Relaxed structures from a DFT study of H2O adsorbed on β-Si3N4(10-10) with 4.5 NH2 and 4.5 NH per nm²

They can include metastable forms and reference structures, such as a clean host or a free molecule. Learned potentials proposed many of the starting structures, and made any amorphous part.

A slab (H32N54OSi36), relaxed in r2SCAN+rVV10 with the first 48 atoms held:
123
Lattice="11.5584 0 0 -1.5723 11.451 0 0 0 26" pbc="T T F"
H 10.957 0.417 5
H 8.768 2.325 5
H 6.58 4.234 5
H 4.391 6.143 5
H 2.203 8.051 5
H 0.014 9.96 5
H 4.838 0.961 6.159
H 2.649 2.869 6.159
H 0.461 4.778 6.159
H 9.831 6.686 6.159
H 7.642 8.595 6.159
H 5.454 10.504 6.159
Si 10.872 0.317 6.477
Si 8.683 2.225 6.477
Si 6.495 4.134 6.477
Si 4.306 6.042 6.477
Si 2.118 7.951 6.477
Si -0.071 9.859 6.477
N 5.232 0.477 6.955
N 9.247 0.663 6.975
N 3.044 2.386 6.955
N 7.058 2.571 6.975
N 0.855 4.294 6.955
N 4.87 4.48 6.975
N 10.225 6.203 6.955
N 2.681 6.388 6.975
N 8.037 8.111 6.955
N 0.493 8.297 6.975
N 5.848 10.02 6.955
N 9.863 10.205 6.975
N 0.355 1.511 7.179
N 9.725 3.42 7.179
N 7.536 5.328 7.179
N 5.348 7.237 7.179
N 3.159 9.145 7.179
N 0.971 11.054 7.179
Si 1.998 1.187 7.629
Si -0.191 3.095 7.629
Si 9.18 5.003 7.629
Si 6.991 6.912 7.629
Si 4.803 8.82 7.629
Si 2.614 10.729 7.629
Si 6.138 1.516 7.997
Si 3.95 3.425 7.997
Si 1.761 5.333 7.997
Si -0.427 7.242 7.997
Si 8.943 9.15 7.997
Si 6.754 11.059 7.997
N 7.251 0.599 8.943
N 5.065 2.512 8.942
N 2.871 4.412 8.946
N 0.684 6.323 8.948
N 10.055 8.234 8.947
N 7.866 10.142 8.946
N 2.13 1.28 9.358
N -0.076 3.17 9.353
N 9.3 5.082 9.358
N 7.116 6.991 9.359
N 4.932 8.902 9.358
N 2.747 10.819 9.36
Si 3.233 0.346 10.306
Si 1.043 2.252 10.307
Si 10.415 4.156 10.307
Si 8.23 6.066 10.311
Si 6.043 7.973 10.311
Si 3.855 9.88 10.304
Si 7.376 0.726 10.666
Si 5.177 2.634 10.668
Si 2.985 4.535 10.673
Si 0.801 6.446 10.676
Si 10.172 8.357 10.676
Si 7.985 10.265 10.674
N 9.001 0.389 11.148
N 6.81 2.296 11.14
N 4.62 4.202 11.144
N 2.434 6.11 11.157
N 0.246 8.02 11.155
N 9.614 9.929 11.156
N 4.181 1.378 11.341
N 1.959 3.316 11.284
N -0.247 5.235 11.301
N 9.125 7.146 11.307
N 6.936 9.056 11.309
N 0.762 10.748 11.345
N 4.753 10.963 11.311
N 0.151 1.209 11.359
N 9.522 3.118 11.371
N 7.335 5.024 11.373
N 5.147 6.931 11.369
N 2.958 8.841 11.357
H 4.816 0.751 11.846
Si 7.894 3.448 11.846
Si 5.704 5.355 11.846
Si 3.518 7.269 11.846
Si 1.33 9.183 11.845
Si 10.087 1.544 11.851
Si -0.859 11.089 11.85
H 9.485 6.705 12.143
H 7.316 8.602 12.131
H 5.164 10.487 12.105
H 0.051 4.836 12.181
H 2.059 3.053 12.26
H 3.33 1.694 12.947
N 10.05 1.29 13.556
N 7.836 3.183 13.553
N 5.634 5.091 13.556
N 3.471 7.028 13.559
N 1.299 8.951 13.556
N -0.876 10.849 13.557
O 2.84 1.859 13.789
H 6.923 3.403 13.939
H 4.729 5.373 13.927
H 2.564 7.286 13.941
H 0.4 9.24 13.935
H 9.763 11.021 13.95
H 1.36 0.009 14.028
H 9.161 1.552 13.969
H 2.012 9.487 14.039
H 10.801 1.739 14.068
H 8.534 3.695 14.079
H 6.35 5.582 14.079
H 4.179 7.548 14.064
H 3.434 2.416 14.302

A slab (H32N54OSi36), relaxed in r2SCAN+rVV10 with the first 48 atoms held:
123
Lattice="11.5584 0 0 -1.5723 11.451 0 0 0 26" pbc="T T F"
H 10.957 0.417 5
H 8.768 2.325 5
H 6.58 4.234 5
H 4.391 6.143 5
H 2.203 8.051 5
H 0.014 9.96 5
H 4.838 0.961 6.159
H 2.649 2.869 6.159
H 0.461 4.778 6.159
H 9.831 6.686 6.159
H 7.642 8.595 6.159
H 5.454 10.504 6.159
Si 10.872 0.317 6.477
Si 8.683 2.225 6.477
Si 6.495 4.134 6.477
Si 4.306 6.042 6.477
Si 2.118 7.951 6.477
Si -0.071 9.859 6.477
N 5.232 0.477 6.955
N 9.247 0.663 6.975
N 3.044 2.386 6.955
N 7.058 2.571 6.975
N 0.855 4.294 6.955
N 4.87 4.48 6.975
N 10.225 6.203 6.955
N 2.681 6.388 6.975
N 8.037 8.111 6.955
N 0.493 8.297 6.975
N 5.848 10.02 6.955
N 9.863 10.205 6.975
N 0.355 1.511 7.179
N 9.725 3.42 7.179
N 7.536 5.328 7.179
N 5.348 7.237 7.179
N 3.159 9.145 7.179
N 0.971 11.054 7.179
Si 1.998 1.187 7.629
Si -0.191 3.095 7.629
Si 9.18 5.003 7.629
Si 6.991 6.912 7.629
Si 4.803 8.82 7.629
Si 2.614 10.729 7.629
Si 6.138 1.516 7.997
Si 3.95 3.425 7.997
Si 1.761 5.333 7.997
Si -0.427 7.242 7.997
Si 8.943 9.15 7.997
Si 6.754 11.059 7.997
N 7.254 0.604 8.942
N 5.06 2.504 8.946
N 2.873 4.415 8.948
N 0.685 6.325 8.947
N 10.055 8.233 8.946
N 7.867 10.142 8.943
N 2.113 1.262 9.353
N -0.07 3.173 9.358
N 9.304 5.082 9.359
N 7.121 6.993 9.358
N 4.936 8.91 9.36
N 2.747 10.823 9.358
Si 3.232 0.344 10.307
Si 1.046 2.247 10.307
Si 10.419 4.158 10.311
Si 8.232 6.065 10.311
Si 6.043 7.971 10.305
Si 3.849 9.889 10.306
Si 7.366 0.726 10.668
Si 5.174 2.627 10.674
Si 2.99 4.538 10.676
Si 0.803 6.449 10.676
Si 10.174 8.357 10.674
Si 7.993 10.268 10.666
N 8.999 0.387 11.14
N 6.809 2.294 11.144
N 9.617 9.932 11.148
N 4.622 4.202 11.157
N 2.435 6.112 11.155
N 0.244 8.021 11.157
N 4.148 1.407 11.284
N 1.942 3.327 11.301
N -0.245 5.238 11.307
N 9.125 7.147 11.309
N 2.952 8.84 11.345
N 6.942 9.055 11.311
N 4.798 10.921 11.341
N 0.152 1.21 11.371
N 9.524 3.116 11.373
N 7.336 5.023 11.369
N 5.147 6.933 11.358
N 0.767 10.752 11.359
Si 10.082 1.54 11.845
Si 7.893 3.447 11.846
Si 5.707 5.361 11.846
Si 3.518 7.274 11.845
H 5.434 10.293 11.844
Si 1.331 9.182 11.851
Si -0.855 11.087 11.851
H 0.115 4.797 12.143
H 9.503 6.694 12.131
H 7.354 8.579 12.105
H 2.24 2.927 12.18
H 4.247 1.145 12.26
H 3.952 11.245 12.946
N 10.025 1.275 13.552
N 7.824 3.185 13.556
N 5.66 5.119 13.559
N 3.486 7.04 13.556
N 1.317 8.945 13.557
N -0.893 10.832 13.556
O 3.462 11.41 13.788
H 9.113 1.498 13.939
H 6.921 3.473 13.927
H 4.752 5.374 13.94
H 2.586 7.329 13.935
H 4.199 7.575 14.04
H 0.399 9.119 13.954
H 1.984 9.553 14.026
H 9.774 11.09 13.967
H 10.726 1.784 14.078
H 8.543 3.675 14.077
H 6.365 5.645 14.064
H -0.145 11.283 14.068
H 5.624 0.523 14.297

A slab (H32N54OSi36), relaxed in r2SCAN+rVV10 with the first 48 atoms held:
123
Lattice="11.5584 0 0 -1.5723 11.451 0 0 0 26" pbc="T T F"
H 10.957 0.417 5
H 8.768 2.325 5
H 6.58 4.234 5
H 4.391 6.143 5
H 2.203 8.051 5
H 0.014 9.96 5
H 4.838 0.961 6.159
H 2.649 2.869 6.159
H 0.461 4.778 6.159
H 9.831 6.686 6.159
H 7.642 8.595 6.159
H 5.454 10.504 6.159
Si 10.872 0.317 6.477
Si 8.683 2.225 6.477
Si 6.495 4.134 6.477
Si 4.306 6.042 6.477
Si 2.118 7.951 6.477
Si -0.071 9.859 6.477
N 5.232 0.477 6.955
N 9.247 0.663 6.975
N 3.044 2.386 6.955
N 7.058 2.571 6.975
N 0.855 4.294 6.955
N 4.87 4.48 6.975
N 10.225 6.203 6.955
N 2.681 6.388 6.975
N 8.037 8.111 6.955
N 0.493 8.297 6.975
N 5.848 10.02 6.955
N 9.863 10.205 6.975
N 0.355 1.511 7.179
N 9.725 3.42 7.179
N 7.536 5.328 7.179
N 5.348 7.237 7.179
N 3.159 9.145 7.179
N 0.971 11.054 7.179
Si 1.998 1.187 7.629
Si -0.191 3.095 7.629
Si 9.18 5.003 7.629
Si 6.991 6.912 7.629
Si 4.803 8.82 7.629
Si 2.614 10.729 7.629
Si 6.138 1.516 7.997
Si 3.95 3.425 7.997
Si 1.761 5.333 7.997
Si -0.427 7.242 7.997
Si 8.943 9.15 7.997
Si 6.754 11.059 7.997
N 7.251 0.597 8.942
N 5.06 2.503 8.941
N 2.875 4.418 8.947
N 0.689 6.328 8.947
N 10.056 8.234 8.944
N 7.868 10.144 8.944
N 2.117 1.266 9.355
N -0.065 3.18 9.36
N 9.304 5.086 9.362
N 7.118 6.992 9.362
N 4.931 8.906 9.358
N 2.742 10.819 9.356
Si 3.247 0.356 10.31
Si 1.059 2.26 10.31
Si 10.426 4.17 10.314
Si 8.24 6.078 10.316
Si 6.053 7.992 10.31
Si 3.865 9.904 10.307
Si 7.381 0.732 10.665
Si 5.186 2.637 10.663
Si 3.002 4.547 10.673
Si 0.812 6.46 10.672
Si 10.181 8.369 10.669
Si 7.993 10.28 10.67
N 9.018 0.409 11.143
N 6.827 2.311 11.115
N 4.644 4.221 11.134
N 0.258 8.038 11.141
N 9.629 9.946 11.14
N 2.448 6.125 11.158
N 4.142 1.439 11.28
N 1.954 3.343 11.308
N -0.23 5.249 11.308
N 9.146 7.153 11.309
N 6.963 9.059 11.304
N 4.778 10.969 11.289
N 0.168 1.226 11.379
N 9.535 3.141 11.39
N 7.354 5.042 11.402
N 5.158 6.952 11.377
N 2.968 8.865 11.37
N 0.781 10.772 11.379
Si 7.894 3.45 11.841
Si 5.716 5.377 11.843
Si 3.527 7.293 11.838
Si 1.338 9.195 11.845
Si -0.851 11.099 11.846
Si 10.097 1.561 11.855
H 0.141 4.796 12.133
H 9.532 6.694 12.124
H 7.333 8.61 12.131
H 2.283 2.93 12.171
H 5.034 10.604 12.195
H 4.217 1.263 12.274
N 7.771 3.119 13.529
N 10.06 1.307 13.568
N 5.582 5.15 13.569
N 3.49 7.08 13.564
N 1.276 8.928 13.556
N -0.91 10.832 13.556
H 9.167 1.609 13.949
H 6.848 2.877 13.87
H 4.93 3.52 13.935
H 4.784 5.689 13.917
H 2.557 7.261 13.926
H 0.358 9.168 13.923
H 9.736 11.071 13.935
H 4.115 7.727 14.036
H 10.795 1.802 14.06
O 4.658 2.579 14.118
H 6.414 5.398 14.089
H 1.961 9.468 14.073
H -0.211 11.353 14.074
H 8.245 3.727 14.183
H 4.46 2.562 15.058

A slab (H32N54OSi36), relaxed in r2SCAN+rVV10 with the first 48 atoms held:
123
Lattice="11.5584 0 0 -1.5723 11.451 0 0 0 26" pbc="T T F"
H 10.957 0.417 5
H 8.768 2.325 5
H 6.58 4.234 5
H 4.391 6.143 5
H 2.203 8.051 5
H 0.014 9.96 5
H 4.838 0.961 6.159
H 2.649 2.869 6.159
H 0.461 4.778 6.159
H 9.831 6.686 6.159
H 7.642 8.595 6.159
H 5.454 10.504 6.159
Si 10.872 0.317 6.477
Si 8.683 2.225 6.477
Si 6.495 4.134 6.477
Si 4.306 6.042 6.477
Si 2.118 7.951 6.477
Si -0.071 9.859 6.477
N 5.232 0.477 6.955
N 9.247 0.663 6.975
N 3.044 2.386 6.955
N 7.058 2.571 6.975
N 0.855 4.294 6.955
N 4.87 4.48 6.975
N 10.225 6.203 6.955
N 2.681 6.388 6.975
N 8.037 8.111 6.955
N 0.493 8.297 6.975
N 5.848 10.02 6.955
N 9.863 10.205 6.975
N 0.355 1.511 7.179
N 9.725 3.42 7.179
N 7.536 5.328 7.179
N 5.348 7.237 7.179
N 3.159 9.145 7.179
N 0.971 11.054 7.179
Si 1.998 1.187 7.629
Si -0.191 3.095 7.629
Si 9.18 5.003 7.629
Si 6.991 6.912 7.629
Si 4.803 8.82 7.629
Si 2.614 10.729 7.629
Si 6.138 1.516 7.997
Si 3.95 3.425 7.997
Si 1.761 5.333 7.997
Si -0.427 7.242 7.997
Si 8.943 9.15 7.997
Si 6.754 11.059 7.997
N 5.063 2.508 8.944
N 2.876 4.421 8.946
N 0.69 6.328 8.949
N 10.055 8.233 8.945
N 7.865 10.139 8.946
N 7.25 0.597 8.95
N 2.126 1.277 9.357
N -0.065 3.181 9.359
N 9.305 5.087 9.359
N 7.119 6.996 9.357
N 4.924 8.899 9.353
N 2.735 10.814 9.351
Si 3.236 0.344 10.304
Si 1.051 2.257 10.308
Si 10.424 4.17 10.311
Si 8.238 6.08 10.31
Si 6.048 7.985 10.306
Si 3.857 9.894 10.302
Si 7.368 0.71 10.681
Si 5.177 2.618 10.667
Si 2.989 4.547 10.672
Si 0.813 6.457 10.68
Si 10.175 8.362 10.673
Si 7.989 10.271 10.673
N 4.622 4.193 11.143
N 9.623 9.94 11.141
N 9.008 0.397 11.153
N 6.808 2.292 11.158
N 2.452 6.121 11.171
N 0.248 8.027 11.152
N 4.128 1.419 11.319
N 1.955 3.328 11.312
N -0.22 5.233 11.309
N 9.147 7.141 11.303
N 2.949 8.853 11.343
N 6.95 9.06 11.281
N 4.742 10.969 11.294
N 0.158 1.216 11.365
N 9.524 3.132 11.375
N 7.337 5.036 11.375
N 5.158 6.935 11.367
N 0.769 10.757 11.358
Si 10.09 1.553 11.847
Si 7.89 3.455 11.831
Si 5.696 5.36 11.817
Si 1.33 9.188 11.842
Si -0.855 11.091 11.841
Si 3.531 7.31 11.852
H 4.538 0.926 12.103
H 2.38 2.831 12.086
H 0.166 4.766 12.12
H 9.494 6.711 12.149
H 7.057 8.803 12.251
H 4.838 10.68 12.267
N 7.834 3.171 13.542
N 5.502 5.152 13.53
N 1.305 8.949 13.55
N 10.064 1.307 13.561
N 3.586 7.32 13.582
N -0.902 10.835 13.551
H 5.035 4.316 13.846
H 6.914 3.097 13.947
H 4.133 6.545 13.949
H 0.394 9.156 13.945
H 9.757 11.096 13.944
H 9.17 1.587 13.953
H 2.672 7.398 14.017
H 4.216 8.961 13.966
H 2.008 9.489 14.047
H 10.794 1.811 14.05
H 8.406 3.773 14.12
O 4.399 9.929 14.117
H -0.175 11.32 14.064
H 6.258 5.398 14.15
H 5.06 9.956 14.812
